Relaxed surfaces of Nb3C (Pmmn)

Miller indices refer to the conventional cell with roughly a = 4.6 Å, b = 8.8 Å, c = 3.0 Å. A slab's termination, or an adsorbate's site, needn't be the most stable one. Unless it was free, the lattice is the bulk crystal's, which may come from another functional.

A (100) slab (6 C and 18 Nb atoms), relaxed in r2SCAN:
24
Lattice="3.0305 0 0 0 8.7368 0 0 0 26.3326" pbc="T T F"
C 2.729 2.184 7.26
Nb 1.209 0.707 7.425
Nb 1.209 3.661 7.425
Nb 0.055 6.553 7.573
Nb 2.848 2.184 9.689
Nb 1.868 5.027 9.711
Nb 1.868 8.078 9.711
C 0.373 6.553 9.753
Nb 1.183 0.686 12.01
C 2.683 2.184 12.004
Nb 1.183 3.682 12.01
Nb 0.172 6.553 12.01
Nb 2.859 2.184 14.323
Nb 1.848 5.054 14.322
C 0.348 6.553 14.329
Nb 1.848 8.051 14.322
Nb 1.162 0.659 16.622
C 2.657 2.184 16.58
Nb 1.162 3.709 16.622
Nb 0.183 6.553 16.644
Nb 2.975 2.184 18.76
Nb 1.821 5.076 18.907
Nb 1.821 8.029 18.907
C 0.302 6.553 19.073

A (110) slab (6 C and 18 Nb atoms), relaxed in r2SCAN with the first 8 atoms held:
24
Lattice="3.0305 0 0 0 9.8836 0 0 0 25.694" pbc="T T F"
Nb 0.154 2.93 11.475
Nb 2.876 7.872 11.475
Nb 1.188 0.396 12.815
Nb 1.842 5.338 12.815
C 0.342 4.011 13.517
C 2.688 8.953 13.517
Nb 1.842 2.684 14.219
Nb 1.188 7.626 14.219
Nb 3.029 0.772 7.665
Nb 0.002 5.714 7.665
Nb 1.795 3.202 8.666
Nb 1.235 8.143 8.666
C 0.29 1.914 9.479
C 2.74 6.855 9.479
Nb 1.818 0.509 10.157
Nb 1.212 5.451 10.157
Nb 2.83 0.154 15.569
Nb 0.2 5.096 15.569
Nb 1.07 2.588 16.9
Nb 1.96 7.529 16.9
C 2.57 1.294 17.673
C 0.461 6.236 17.673
Nb 1.985 4.919 18.183
Nb 1.045 9.861 18.183

A (031) slab (10 C and 30 Nb atoms), relaxed in r2SCAN:
40
Lattice="4.621 0 0 0 12.609 0 0 0 24.0157" pbc="T T F"
C 3.466 1.233 7.358
Nb 1.155 1.368 7.606
Nb 3.466 11.847 7.57
Nb 3.466 3.303 7.813
C 1.155 6.942 7.923
Nb 1.155 4.821 8.093
Nb 1.155 8.979 8.192
Nb 3.466 6.819 8.327
Nb 1.155 11.78 9.507
Nb 3.466 9.512 9.574
C 3.466 11.658 9.604
Nb 3.466 1.225 9.699
Nb 1.155 2.655 10.158
C 1.155 4.81 10.19
Nb 1.155 6.97 10.207
Nb 3.466 4.696 10.276
Nb 1.155 9.589 11.616
Nb 3.466 7.359 11.712
C 3.466 9.481 11.718
Nb 3.466 11.631 11.708
Nb 1.155 0.476 12.307
C 1.155 2.626 12.297
Nb 1.155 4.748 12.304
Nb 3.466 2.519 12.4
Nb 1.155 7.411 13.739
Nb 3.466 5.138 13.809
C 3.466 7.297 13.826
Nb 3.466 9.452 13.858
Nb 1.155 10.883 14.317
C 1.155 0.45 14.411
Nb 1.155 2.595 14.442
Nb 3.466 0.327 14.509
Nb 1.155 5.288 15.689
Nb 3.466 3.128 15.824
Nb 3.466 7.286 15.923
C 3.466 5.166 16.093
Nb 1.155 8.805 16.203
Nb 1.155 0.26 16.445
Nb 3.466 10.739 16.41
C 1.155 10.875 16.658

A (021) slab (10 C and 30 Nb atoms), relaxed in r2SCAN:
40
Lattice="4.621 0 0 0 10.6333 0 0 0 26.0558" pbc="T T F"
Nb 1.155 5.784 7.52
C 1.155 3.759 7.637
Nb 3.466 3.719 8.045
C 3.466 8.731 8.144
Nb 3.466 0.205 8.168
Nb 1.155 1.721 8.203
Nb 1.155 8.866 8.341
Nb 3.466 6.713 8.713
Nb 1.155 4.26 9.867
C 1.155 2.125 10.262
Nb 3.466 2.033 10.384
Nb 3.466 9.159 10.457
Nb 1.155 0 10.645
Nb 1.155 7.165 10.672
C 3.466 7.026 10.812
Nb 3.466 4.957 11.218
Nb 1.155 2.485 12.35
C 1.155 0.401 12.744
Nb 3.466 0.29 12.884
Nb 3.466 7.433 12.9
Nb 1.155 5.43 13.172
Nb 1.155 8.92 13.155
C 3.466 5.319 13.312
Nb 3.466 3.235 13.705
Nb 1.155 0.763 14.838
C 1.155 9.327 15.244
Nb 3.466 5.72 15.41
Nb 3.466 9.188 15.384
Nb 1.155 7.194 15.599
Nb 1.155 3.688 15.672
C 3.466 3.595 15.794
Nb 3.466 1.461 16.188
Nb 1.155 9.64 17.342
Nb 3.466 7.488 17.715
Nb 3.466 3.999 17.853
Nb 1.155 5.515 17.887
C 1.155 7.622 17.912
Nb 1.155 2.001 18.011
C 3.466 1.961 18.418
Nb 3.466 10.57 18.536

A (120) slab (8 C and 24 Nb atoms), relaxed in r2SCAN:
32
Lattice="3.0305 0 0 0 12.718 0 0 0 26.8833" pbc="T T F"
Nb 2.025 0.157 7.562
Nb 0.253 2.554 8.069
Nb 1.821 5.214 8.317
Nb 0.051 7.867 8.88
C 1.566 9.317 9.063
C 0.361 4.35 9.478
Nb 0.016 10.796 9.5
Nb 1.258 0.731 10.005
Nb 1.912 3.331 10.616
Nb 0.248 6.007 11.045
C 2.756 12.407 11.133
Nb 1.74 8.706 11.413
Nb 1.242 11.352 12.173
C 0.27 7.748 12.584
Nb 2.906 1.372 12.695
Nb 1.217 4.063 13.187
Nb 1.813 6.726 13.697
Nb 0.124 9.416 14.188
C 2.76 3.04 14.3
Nb 1.789 12.155 14.711
Nb 1.29 2.083 15.471
Nb 2.782 4.781 15.838
C 0.275 11.099 15.751
Nb 1.119 7.458 16.267
Nb 1.772 10.058 16.878
C 2.669 6.438 17.406
Nb 3.015 12.711 17.383
C 1.465 1.471 17.82
Nb 2.98 2.921 18.003
Nb 1.209 5.575 18.567
Nb 2.778 8.234 18.814
Nb 1.006 10.632 19.321

A (210) slab (10 C and 30 Nb atoms), relaxed in r2SCAN:
40
Lattice="3.0305 0 0 0 18.0742 0 0 0 25.5994" pbc="T T F"
Nb 2.01 0.062 7.556
C 0.481 16.713 7.689
Nb 0.019 7.809 8.068
Nb 1.99 15.305 8.186
Nb 1.123 5.159 8.547
C 2.646 3.694 8.778
Nb 0.009 12.627 9.045
Nb 1.122 2.269 9.211
Nb 1.753 9.885 9.572
Nb 0.281 17.445 9.993
C 0.253 8.46 10.092
Nb 1.771 6.954 10.482
Nb 1.237 14.67 10.725
C 2.724 13.202 11.143
Nb 2.792 4.208 11.155
Nb 1.212 11.73 11.512
Nb 1.872 1.445 11.823
C 0.402 18.068 12.223
Nb 0.127 9.011 12.26
Nb 1.917 16.597 12.572
Nb 1.113 6.203 13.027
Nb 2.903 13.789 13.339
C 2.629 4.733 13.377
Nb 1.158 3.281 13.776
Nb 1.819 11.07 14.087
Nb 0.238 0.518 14.445
C 0.307 9.598 14.456
Nb 1.794 8.13 14.875
Nb 1.26 15.846 15.117
C 2.777 14.34 15.508
Nb 2.75 5.355 15.606
Nb 1.277 12.915 16.027
Nb 1.908 2.457 16.388
Nb 3.022 10.173 16.554
C 0.384 1.031 16.821
Nb 1.907 17.641 17.052
Nb 1.041 7.495 17.413
Nb 3.012 14.991 17.532
C 2.549 6.087 17.911
Nb 1.021 4.664 18.044

A (130) slab (40 C and 120 Nb atoms), relaxed in r2SCAN with the first 40 atoms held:
160
Lattice="12.122 0 0 0 16.3865 0 0 0 27.099" pbc="T T F"
C 2.688 1.393 12.318
C 5.719 1.393 12.318
C 8.749 1.393 12.318
C 11.78 1.393 12.318
C 0.342 9.586 12.318
C 3.373 9.586 12.318
C 6.403 9.586 12.318
C 9.434 9.586 12.318
Nb 2.876 3.348 13.549
Nb 5.907 3.348 13.549
Nb 8.937 3.348 13.549
Nb 11.968 3.348 13.549
Nb 1.188 6.103 13.511
Nb 4.219 6.103 13.511
Nb 7.249 6.103 13.511
Nb 10.28 6.103 13.511
Nb 0.154 11.541 13.549
Nb 3.185 11.541 13.549
Nb 6.215 11.541 13.549
Nb 9.246 11.541 13.549
Nb 1.842 14.296 13.511
Nb 4.873 14.296 13.511
Nb 7.903 14.296 13.511
Nb 10.934 14.296 13.511
Nb 1.188 0.593 13.588
Nb 4.219 0.593 13.588
Nb 7.249 0.593 13.588
Nb 10.28 0.593 13.588
Nb 1.842 8.786 13.588
Nb 4.873 8.786 13.588
Nb 7.903 8.786 13.588
Nb 10.934 8.786 13.588
C 2.688 5.303 14.781
C 5.719 5.303 14.781
C 8.749 5.303 14.781
C 11.78 5.303 14.781
C 0.342 13.496 14.781
C 3.373 13.496 14.781
C 6.403 13.496 14.781
C 9.434 13.496 14.781
C 4.59 2.217 8.534
C 1.541 2.252 8.522
C 4.501 10.41 8.534
C 7.551 10.445 8.522
Nb 0.022 0.761 8.633
Nb 3.051 0.776 8.646
C 7.644 2.225 8.559
Nb 1.741 6.347 8.594
Nb 4.773 6.348 8.57
Nb 7.824 6.382 8.591
Nb 10.84 6.399 8.577
Nb 6.041 8.97 8.646
Nb 9.07 8.954 8.633
C 1.448 10.418 8.559
Nb 4.319 14.541 8.57
Nb 7.351 14.54 8.594
Nb 1.268 14.575 8.591
Nb 10.373 14.592 8.577
Nb 6.138 0.769 8.675
Nb 2.953 8.962 8.675
Nb 9.278 0.814 8.778
Nb 0.06 3.746 8.779
Nb 3.086 3.71 8.769
Nb 6.136 3.708 8.77
Nb 9.158 3.71 8.816
Nb 11.935 9.007 8.778
Nb 2.955 11.901 8.77
Nb 6.005 11.903 8.769
Nb 9.031 11.939 8.779
Nb 12.055 11.903 8.816
C 0.276 5.673 9.885
C 3.301 5.688 9.879
C 6.33 5.697 9.871
C 9.376 5.685 9.877
C 2.761 13.89 9.871
C 5.791 13.881 9.879
C 8.816 13.866 9.885
C 11.838 13.878 9.877
Nb 1.219 2.117 10.964
Nb 4.26 2.113 10.978
Nb 7.29 2.12 10.989
Nb 10.309 2.152 11.005
Nb 1.801 10.313 10.989
Nb 4.831 10.307 10.978
Nb 7.872 10.31 10.964
Nb 10.904 10.345 11.005
Nb 7.873 4.859 11.149
Nb 0.255 7.579 11.119
Nb 3.28 7.584 11.124
Nb 6.305 7.594 11.117
Nb 9.353 7.617 11.09
Nb 1.218 13.052 11.149
Nb 2.787 15.787 11.117
Nb 5.811 15.777 11.124
Nb 8.837 15.772 11.119
Nb 11.861 15.81 11.09
Nb 1.822 4.837 11.167
Nb 4.844 4.847 11.153
Nb 10.911 4.872 11.165
Nb 4.247 13.041 11.153
Nb 7.27 13.03 11.167
Nb 10.302 13.065 11.165
Nb 4.764 1.822 15.949
Nb 7.782 1.811 15.934
Nb 1.309 10.004 15.934
Nb 4.327 10.015 15.949
Nb 1.736 1.859 15.966
Nb 10.825 1.879 15.951
Nb 11.99 7.286 15.998
Nb 7.356 10.052 15.966
Nb 10.389 10.072 15.951
Nb 9.223 15.479 15.998
Nb 4.208 4.543 16.081
Nb 7.239 4.548 16.105
Nb 1.174 4.564 16.095
Nb 10.26 4.612 16.131
Nb 2.917 7.263 16.052
Nb 5.942 7.255 16.071
Nb 8.968 7.281 16.058
Nb 1.853 12.741 16.105
Nb 4.884 12.736 16.081
Nb 7.918 12.757 16.095
Nb 10.953 12.806 16.131
Nb 3.149 15.448 16.071
Nb 0.124 15.474 16.058
Nb 6.174 15.456 16.052
C 3.223 1.025 17.242
C 9.273 0.97 17.2
C 5.868 9.218 17.242
C 11.94 9.163 17.2
C 6.246 1.019 17.251
C 0.206 1.088 17.26
C 2.845 9.212 17.251
C 8.885 9.281 17.26
Nb 8.942 2.845 18.319
Nb 3.046 2.992 18.277
Nb 5.993 2.977 18.273
Nb 11.944 3.123 18.264
Nb 2.136 5.815 18.34
Nb 5.029 5.842 18.302
Nb 8.27 5.814 18.32
Nb 0.149 11.038 18.319
Nb 3.099 11.17 18.273
Nb 6.045 11.185 18.277
Nb 9.269 11.316 18.264
Nb 0.821 14.007 18.32
Nb 4.062 14.036 18.302
Nb 6.955 14.008 18.34
Nb 11.423 6.064 18.432
Nb 9.79 14.257 18.432
Nb 4.682 0.247 18.513
Nb 7.695 0.209 18.523
Nb 1.668 0.324 18.524
Nb 10.77 0.381 18.504
C 10.135 4.485 18.543
Nb 1.397 8.403 18.523
Nb 4.41 8.44 18.513
Nb 7.423 8.517 18.524
Nb 10.443 8.575 18.504
C 11.078 12.678 18.543
